Relaxed structures: I-42d CuGaS2(110) on R-3m RbDyO2(10-14)

2 cells of CuGaS2(110) on 3 of RbDyO2(10-14), with [1-10] along [20-2-1]; the film is strained by +1.5% and −0.6% in the plane and +0.0% along its normal. The learned potential PET-MAD placed the film on the substrate, for up to three pairs of terminations. DFT then relaxed up to 6 Å on each side of the interface, with the rest of the substrate held and the rest of the film rigid, and the same atoms of each slab alone.

The interface (24 Cu, 24 Dy, 24 Ga, 48 O, 24 Rb and 48 S atoms), relaxed in r2SCAN+rVV10:
192
Lattice="0 7.6131 0 -10.3993 0 0 0 0 56" pbc="T T F"
Rb -8.658 4.134 6.872
Rb -5.191 4.134 6.872
Rb -1.725 4.134 6.872
O -6.937 6.509 7.159
O -3.47 6.509 7.159
O -0.004 6.509 7.159
Dy -8.668 0.283 7.42
Dy -5.202 0.283 7.42
Dy -1.736 0.283 7.42
O -6.935 1.851 7.527
O -3.469 1.851 7.527
O -0.003 1.851 7.527
O -8.668 0.466 9.596
O -5.201 0.466 9.596
O -1.735 0.466 9.596
Dy -6.934 2.004 9.804
Dy -3.468 2.004 9.804
Dy -0.001 2.004 9.804
Rb -10.396 5.701 9.809
Rb -6.93 5.701 9.809
Rb -3.464 5.701 9.809
O -8.668 3.46 10.089
O -5.201 3.46 10.089
O -1.735 3.46 10.089
O -6.933 2.028 12.142
O -3.466 2.028 12.142
O 0 2.028 12.142
Dy -8.666 3.528 12.391
Dy -5.2 3.528 12.391
Dy -1.733 3.528 12.391
Rb -8.666 7.334 12.391
Rb -5.2 7.334 12.391
Rb -1.733 7.334 12.391
O -6.933 5.027 12.641
O -3.466 5.027 12.641
O 0 5.027 12.641
O -8.666 3.607 14.695
O -5.2 3.607 14.695
O -1.733 3.607 14.695
Rb -6.933 1.3 14.945
Rb -3.466 1.3 14.945
Rb 0 1.3 14.945
Dy -6.933 5.106 14.945
Dy -3.466 5.106 14.945
Dy 0 5.106 14.945
O -8.666 6.606 15.194
O -5.2 6.606 15.194
O -1.733 6.606 15.194
O -6.933 5.185 17.249
O -3.466 5.185 17.249
O 0 5.185 17.249
Rb -8.666 2.878 17.498
Rb -5.2 2.878 17.498
Rb -1.733 2.878 17.498
Dy -8.666 6.685 17.498
Dy -5.2 6.685 17.498
Dy -1.733 6.685 17.498
O -6.933 0.571 17.748
O -3.466 0.571 17.748
O 0 0.571 17.748
O -8.666 6.763 19.802
O -5.2 6.763 19.802
O -1.733 6.763 19.802
Dy -6.933 0.65 20.052
Dy -3.466 0.65 20.052
Dy 0 0.65 20.052
Rb -6.933 4.456 20.052
Rb -3.466 4.456 20.052
Rb 0 4.456 20.052
O -8.666 2.149 20.302
O -5.2 2.149 20.302
O -1.733 2.149 20.302
O -3.456 0.718 22.348
O -6.947 0.728 22.35
O -0.006 0.726 22.353
Dy -8.661 2.195 22.594
Dy -5.204 2.166 22.612
Dy -1.744 2.208 22.631
Rb -8.648 6.042 22.598
Rb -5.206 6.076 22.629
Rb -1.77 6.097 22.675
O -6.934 3.698 22.85
O -3.456 3.733 22.925
O -0.021 3.733 22.924
O -8.669 2.289 24.878
O -5.203 2.263 24.855
O -1.746 2.316 24.873
Dy -6.927 3.859 25.04
Dy -10.306 3.713 25.135
Dy -3.574 3.723 25.125
Rb -10.358 0.062 25.185
O -8.69 5.195 25.194
O -5.184 5.227 25.175
Rb -6.998 0.008 25.497
Rb -3.458 0.057 25.694
O -1.855 5.053 26.118
S -5.414 3.425 27.88
Ga -1.361 5.252 27.863
S -0.149 3.258 28.145
S -0.113 7.088 28.144
S -5.402 7.252 28.297
Cu -1.157 1.317 28.685
Cu -6.366 5.238 28.672
Ga -6.211 1.662 28.93
Cu -4.274 3.335 29.892
S -2.776 5.147 29.859
Ga -9.327 3.392 30.036
S -2.88 1.449 30.082
S -8.085 1.451 30.126
S -8.061 5.305 30.108
Ga -3.989 7.036 30.093
Cu -9.411 7.162 30.086
Cu -1.574 5.252 31.834
Cu -6.67 1.426 31.932
Ga -1.511 1.487 31.937
S -5.418 3.367 31.924
S -0.23 3.383 31.933
S -5.385 7.137 31.936
Ga -6.709 5.266 31.95
S -0.276 7.165 31.967
S -8.024 1.456 33.809
S -2.824 1.459 33.807
Cu -9.311 3.362 33.807
Ga -4.11 3.361 33.809
S -8.023 5.265 33.807
S -2.824 5.263 33.809
Ga -9.31 7.168 33.809
Cu -4.111 7.168 33.807
Ga -6.709 1.458 35.684
Cu -1.512 1.461 35.683
S -5.425 3.36 35.683
S -0.223 3.362 35.683
Cu -6.712 5.267 35.683
Ga -1.509 5.264 35.684
S -5.423 7.169 35.683
S -0.225 7.166 35.683
S -8.023 1.459 37.558
S -2.824 1.456 37.56
Ga -9.31 3.361 37.56
Cu -4.111 3.362 37.558
S -8.024 5.263 37.56
S -2.824 5.265 37.558
Cu -9.311 7.168 37.558
Ga -4.11 7.168 37.56
Cu -6.712 1.461 39.434
Ga -1.509 1.458 39.435
S -5.423 3.362 39.434
S -0.225 3.36 39.434
Ga -6.709 5.264 39.435
Cu -1.512 5.267 39.434
S -5.425 7.166 39.434
S -0.223 7.169 39.434
S -8.024 1.456 41.311
S -2.824 1.459 41.309
Cu -9.311 3.362 41.309
Ga -4.11 3.361 41.311
S -8.023 5.265 41.309
S -2.824 5.263 41.311
Ga -9.31 7.168 41.311
Cu -4.111 7.168 41.309
Ga -6.709 1.458 43.186
Cu -1.512 1.461 43.185
S -5.425 3.36 43.185
S -0.223 3.362 43.185
Cu -6.712 5.267 43.185
Ga -1.509 5.264 43.186
S -5.423 7.169 43.185
S -0.225 7.166 43.185
S -8.034 1.474 45.07
S -2.806 1.456 45.054
Ga -9.321 3.382 45.063
Cu -4.096 3.356 45.071
S -8.006 5.262 45.054
S -2.834 5.28 45.07
Cu -9.296 7.162 45.071
Ga -4.121 7.189 45.063
Ga -1.466 1.432 46.937
S -5.458 3.3 46.931
S -0.269 3.392 46.908
Ga -6.666 5.239 46.937
S -0.258 7.106 46.931
S -5.469 7.199 46.908
Cu -6.938 1.421 47.104
Cu -1.739 5.227 47.104
Cu -8.923 3.319 48.295
Ga -3.664 3.508 48.291
Cu -3.723 7.126 48.295
Ga -8.864 7.314 48.291
S -2.755 1.503 48.803
S -7.954 5.31 48.803
S -7.981 1.496 49.125
S -2.782 5.303 49.125

The strained slab of I-42d CuGaS2(110) alone (24 Cu, 24 Ga and 48 S atoms), relaxed in r2SCAN+rVV10:
96
Lattice="0 7.6131 0 -10.3993 0 0 0 0 34.56" pbc="T T F"
S -5.394 3.383 6.662
S -0.195 7.19 6.662
S -0.181 3.376 6.957
S -5.381 7.182 6.958
Cu -1.152 1.389 7.459
Ga -6.292 1.577 7.47
Cu -6.351 5.194 7.459
Ga -1.092 5.384 7.47
Cu -4.317 3.304 8.664
Cu -9.516 7.112 8.664
S -8.074 1.376 8.845
Ga -9.292 3.316 8.828
S -2.875 5.183 8.844
Ga -4.092 7.122 8.828
S -2.882 1.466 8.87
S -8.081 5.273 8.87
Cu -6.717 1.432 10.704
Ga -1.528 1.462 10.721
S -0.221 3.344 10.718
S -5.446 3.358 10.704
Cu -1.517 5.238 10.704
Ga -6.728 5.269 10.721
S -5.42 7.151 10.718
S -0.246 7.164 10.704
S -8.038 1.439 12.591
S -2.838 1.442 12.589
Cu -9.325 3.345 12.588
Ga -4.124 3.344 12.591
S -8.037 5.248 12.589
S -2.838 5.246 12.591
Ga -9.323 7.151 12.591
Cu -4.125 7.151 12.588
Ga -6.723 1.441 14.466
Cu -1.526 1.444 14.464
S -5.438 3.343 14.464
S -0.237 3.345 14.465
Ga -1.523 5.247 14.466
Cu -6.726 5.25 14.464
S -0.239 7.149 14.464
S -5.436 7.152 14.465
S -8.037 1.442 16.34
S -2.838 1.439 16.342
Ga -9.323 3.344 16.342
Cu -4.125 3.345 16.339
S -8.038 5.246 16.342
S -2.838 5.248 16.34
Cu -9.325 7.151 16.339
Ga -4.124 7.151 16.342
Cu -6.726 1.444 18.215
Ga -1.523 1.441 18.216
S -5.436 3.345 18.216
S -0.239 3.343 18.215
Ga -6.723 5.247 18.216
Cu -1.526 5.25 18.215
S -5.438 7.149 18.215
S -0.237 7.152 18.216
S -8.038 1.439 20.093
S -2.838 1.442 20.091
Cu -9.325 3.345 20.09
Ga -4.124 3.344 20.093
S -8.037 5.248 20.091
S -2.838 5.246 20.093
Ga -9.323 7.151 20.093
Cu -4.125 7.151 20.09
Ga -6.723 1.441 21.967
Cu -1.526 1.444 21.966
S -5.438 3.343 21.966
S -0.237 3.345 21.967
Ga -1.523 5.247 21.967
Cu -6.726 5.25 21.966
S -0.239 7.149 21.966
S -5.436 7.152 21.967
S -2.82 1.439 23.836
Ga -9.335 3.365 23.845
S -8.02 5.245 23.836
Ga -4.135 7.172 23.845
S -8.048 1.457 23.851
Cu -4.11 3.338 23.852
S -2.848 5.263 23.851
Cu -9.31 7.145 23.852
Ga -1.48 1.415 25.718
S -5.472 3.283 25.713
S -0.283 3.375 25.689
Ga -6.679 5.222 25.718
S -0.272 7.089 25.713
S -5.483 7.182 25.689
Cu -6.952 1.404 25.886
Cu -1.752 5.21 25.886
Cu -8.937 3.302 27.077
Ga -3.678 3.491 27.073
Cu -3.737 7.109 27.077
Ga -8.878 7.297 27.073
S -2.768 1.486 27.584
S -7.968 5.293 27.584
S -7.995 1.479 27.907
S -2.796 5.286 27.907
